Relaxed structures: Pnma Sr3GeO(010) on C2/c LuNbO4(010)

1 cell of Sr3GeO(010) on 2 of LuNbO4(010), with [100] along [100]; the film is strained by +4.6% and −2.6% in the plane and −0.5% along its normal. The learned potential PET-MAD placed the film on the substrate, for up to three pairs of terminations. DFT then relaxed up to 6 Å on each side of the interface, with the rest of the substrate held and the rest of the film rigid, and the same atoms of each slab alone.

The interface (10 Ge, 16 Lu, 16 Nb, 74 O and 30 Sr atoms), relaxed in r2SCAN+rVV10:
146
Lattice="-4.6729 5.1506 0 -5.365 -5.1506 0 0 0 60.48" pbc="T T F"
O -5.234 -1.094 6.703
O -7.309 1.109 6.699
O -2.29 1.109 6.699
O -4.888 4.057 6.703
Lu -3.941 -2.572 7.699
Nb -6.276 0.005 7.731
Nb -1.257 0.005 7.731
Lu -3.595 2.579 7.699
O -5.396 -3.905 8.575
O -7.494 -1.245 8.569
O -2.475 -1.245 8.569
O -5.05 1.246 8.575
O -4.931 -1.305 9.375
O -7.613 1.306 9.371
O -2.594 1.306 9.371
O -4.585 3.845 9.375
Nb -8.783 0.002 10.151
Nb -3.764 0.002 10.151
Lu -6.446 -2.574 10.386
Lu -6.1 2.576 10.386
O -5.319 -4.286 11.265
O -7.574 -0.865 11.263
O -2.555 -0.865 11.263
O -4.973 0.864 11.265
O -5.149 -1.707 12.107
O -7.399 1.707 12.107
O -2.38 1.707 12.107
O -4.803 3.443 12.107
Lu -6.274 0 13.017
Lu -1.255 0 13.017
Nb -3.937 -2.575 13.215
Nb -3.591 2.575 13.215
O -5.084 -3.866 14.051
O -7.809 -1.284 14.051
O -2.79 -1.284 14.051
O -4.738 1.284 14.051
O -5.3 -1.284 14.733
O -7.248 1.284 14.733
O -2.229 1.284 14.733
O -4.954 3.867 14.733
Nb -6.447 -2.575 15.569
Nb -6.101 2.575 15.569
Lu -8.783 0 15.766
Lu -3.764 0 15.766
O -5.235 -3.443 16.677
O -7.658 -1.707 16.677
O -2.639 -1.707 16.677
O -4.889 1.707 16.677
O -5.062 -0.868 17.462
O -7.485 0.868 17.462
O -2.466 0.868 17.462
O -4.716 4.283 17.462
Lu -3.937 -2.575 18.372
Lu -3.591 2.575 18.372
Nb -6.274 0 18.57
Nb -1.255 0 18.57
O -5.473 -3.86 19.406
O -7.421 -1.291 19.406
O -2.402 -1.291 19.406
O -5.127 1.291 19.406
O -4.911 -1.291 20.088
O -7.636 1.291 20.088
O -2.617 1.291 20.088
O -4.565 3.86 20.088
Nb -8.783 0 20.924
Nb -3.764 0 20.924
Lu -6.447 -2.575 21.121
Lu -6.101 2.575 21.121
O -5.322 -4.283 22.032
O -7.572 -0.868 22.032
O -2.553 -0.868 22.032
O -4.976 0.868 22.032
O -7.4 1.701 22.847
O -2.356 1.699 22.831
O -4.794 3.445 22.786
O -5.169 -1.69 22.89
Lu -6.272 0.01 23.716
Lu -1.265 -0.005 23.703
Nb -3.594 2.568 23.913
Nb -3.934 -2.572 23.958
O -4.796 1.302 24.707
O -5.151 -3.836 24.773
O -7.702 -1.331 24.758
O -2.759 -1.303 24.758
O -4.833 3.882 25.335
O -7.325 1.287 25.517
O -2.335 1.277 25.546
O -5.212 -1.344 25.753
Nb -6.043 2.604 26.166
Lu -8.777 -0.025 26.28
Nb -6.492 -2.632 26.375
Lu -3.732 -0.015 26.689
O -2.113 -1.382 27.342
O -4.937 1.738 27.308
O -5.542 -3.879 27.426
O -7.684 -1.627 27.426
O -3.527 0.185 28.82
Sr -1.293 -0.034 29.35
Sr -3.714 2.422 29.37
Sr -4.287 -0.689 30.985
Ge -6.566 -2.709 31.484
Sr -8.23 0.371 31.476
Ge -6.088 2.622 31.512
Sr -1.213 0.04 33.548
Sr -3.708 2.418 33.577
O -8.671 -0.027 33.877
O -3.724 -0.111 33.977
Sr -3.672 -2.616 34.237
Sr -6.197 -0.305 34.231
Ge -6.331 -2.719 36.41
Sr -9.057 -0.351 36.41
Sr -3.39 0.273 36.411
Ge -5.937 2.459 36.41
Sr -3.619 -2.635 38.622
Sr -6.224 -0.326 38.61
O -8.719 -0.061 38.915
O -3.701 -0.059 38.914
Sr -1.175 0.207 39.221
Sr -3.786 2.518 39.207
Ge -6.433 -2.551 41.42
Sr -4.003 -0.392 41.42
Sr -8.373 0.233 41.421
Ge -6.136 2.575 41.419
Sr -1.174 0.21 43.622
Sr -3.786 2.519 43.632
O -8.72 -0.06 43.923
O -3.699 -0.059 43.924
Sr -3.616 -2.635 44.217
Sr -6.223 -0.325 44.23
Ge -6.331 -2.719 46.429
Sr -9.057 -0.351 46.429
Sr -3.39 0.273 46.43
Ge -5.937 2.459 46.43
Sr -3.603 -2.61 48.603
Sr -6.217 -0.357 48.605
O -3.746 -0.107 48.888
O -8.684 -0.006 48.973
Sr -1.203 0.157 49.311
Sr -3.793 2.441 49.29
Ge -6.139 2.669 51.343
Ge -6.66 -2.645 51.444
Sr -8.2 0.348 51.424
Sr -4.269 -0.712 51.745
Sr -1.325 0.036 53.435
Sr -3.852 2.375 53.458
O -3.471 0.25 53.696

The strained slab of Pnma Sr3GeO(010) alone (10 Ge, 10 O and 30 Sr atoms), relaxed in r2SCAN+rVV10:
50
Lattice="-4.6729 5.1506 0 -5.365 -5.1506 0 0 0 38.4" pbc="T T F"
O -3.447 0.227 6.926
Sr -1.299 0.027 7.198
Sr -3.823 2.353 7.194
Sr -4.238 -0.704 8.909
Ge -6.618 -2.687 9.221
Sr -8.196 0.348 9.245
Ge -6.099 2.656 9.3
Sr -1.186 0.104 11.336
Sr -3.746 2.421 11.368
O -3.718 -0.118 11.74
O -8.656 -0.025 11.651
Sr -3.605 -2.622 12.041
Sr -6.192 -0.343 12.039
Ge -6.312 -2.73 14.191
Sr -9.038 -0.362 14.191
Sr -3.371 0.262 14.192
Ge -5.918 2.448 14.192
Sr -3.6 -2.646 16.404
Sr -6.205 -0.337 16.392
O -8.7 -0.072 16.697
O -3.682 -0.07 16.696
Sr -1.156 0.196 17.002
Sr -3.767 2.507 16.988
Ge -6.414 -2.562 19.201
Sr -3.984 -0.403 19.201
Sr -8.354 0.222 19.202
Ge -6.117 2.564 19.201
Sr -1.155 0.199 21.404
Sr -3.767 2.508 21.413
O -8.701 -0.071 21.705
O -3.68 -0.07 21.706
Sr -3.597 -2.646 21.998
Sr -6.204 -0.336 22.011
Ge -6.312 -2.73 24.21
Sr -9.038 -0.362 24.21
Sr -3.371 0.262 24.211
Ge -5.918 2.448 24.211
Sr -3.584 -2.621 26.384
Sr -6.198 -0.368 26.387
O -3.727 -0.118 26.67
O -8.665 -0.017 26.755
Sr -1.185 0.146 27.092
Sr -3.774 2.43 27.072
Ge -6.12 2.658 29.125
Ge -6.642 -2.656 29.225
Sr -8.181 0.337 29.206
Sr -4.25 -0.723 29.526
Sr -1.306 0.025 31.216
Sr -3.833 2.364 31.239
O -3.452 0.239 31.477
